Relaxed crystal structures

LiSrCaAu (F-43m), relaxed in r2SCAN:
{"group": "F-43m", "cell": {"a": 7.62}, "sites": [["Li", "4a", 0, 0, 0], ["Ca", "4c", 0.25, 0.25, 0.25], ["Au", "4b", 0.5, 0.5, 0.5], ["Sr", "4d", 0.75, 0.75, 0.75]]}

LiMgRhAu (F-43m), relaxed in r2SCAN:
{"group": "F-43m", "cell": {"a": 6.145}, "sites": [["Li", "4a", 0, 0, 0], ["Mg", "4b", 0.5, 0.5, 0.5], ["Au", "4c", 0.25, 0.25, 0.25], ["Rh", "4d", 0.75, 0.75, 0.75]]}

LiLuMgAu (F-43m), relaxed in r2SCAN:
{"group": "F-43m", "cell": {"a": 6.774}, "sites": [["Li", "4a", 0, 0, 0], ["Lu", "4c", 0.25, 0.25, 0.25], ["Au", "4b", 0.5, 0.5, 0.5], ["Mg", "4d", 0.75, 0.75, 0.75]]}

LiLaMgAu (F-43m), relaxed in r2SCAN:
{"group": "F-43m", "cell": {"a": 7.149}, "sites": [["Li", "4a", 0, 0, 0], ["La", "4c", 0.25, 0.25, 0.25], ["Au", "4b", 0.5, 0.5, 0.5], ["Mg", "4d", 0.75, 0.75, 0.75]]}

LiCaLuAu (F-43m), relaxed in r2SCAN:
{"group": "F-43m", "cell": {"a": 7.143}, "sites": [["Li", "4a", 0, 0, 0], ["Lu", "4c", 0.25, 0.25, 0.25], ["Au", "4b", 0.5, 0.5, 0.5], ["Ca", "4d", 0.75, 0.75, 0.75]]}

Li2ZrAu (F-43m), relaxed in r2SCAN:
{"group": "F-43m", "cell": {"a": 6.48}, "sites": [["Li", "4a", 0, 0, 0], ["Li", "4c", 0.25, 0.25, 0.25], ["Au", "4b", 0.5, 0.5, 0.5], ["Zr", "4d", 0.75, 0.75, 0.75]]}
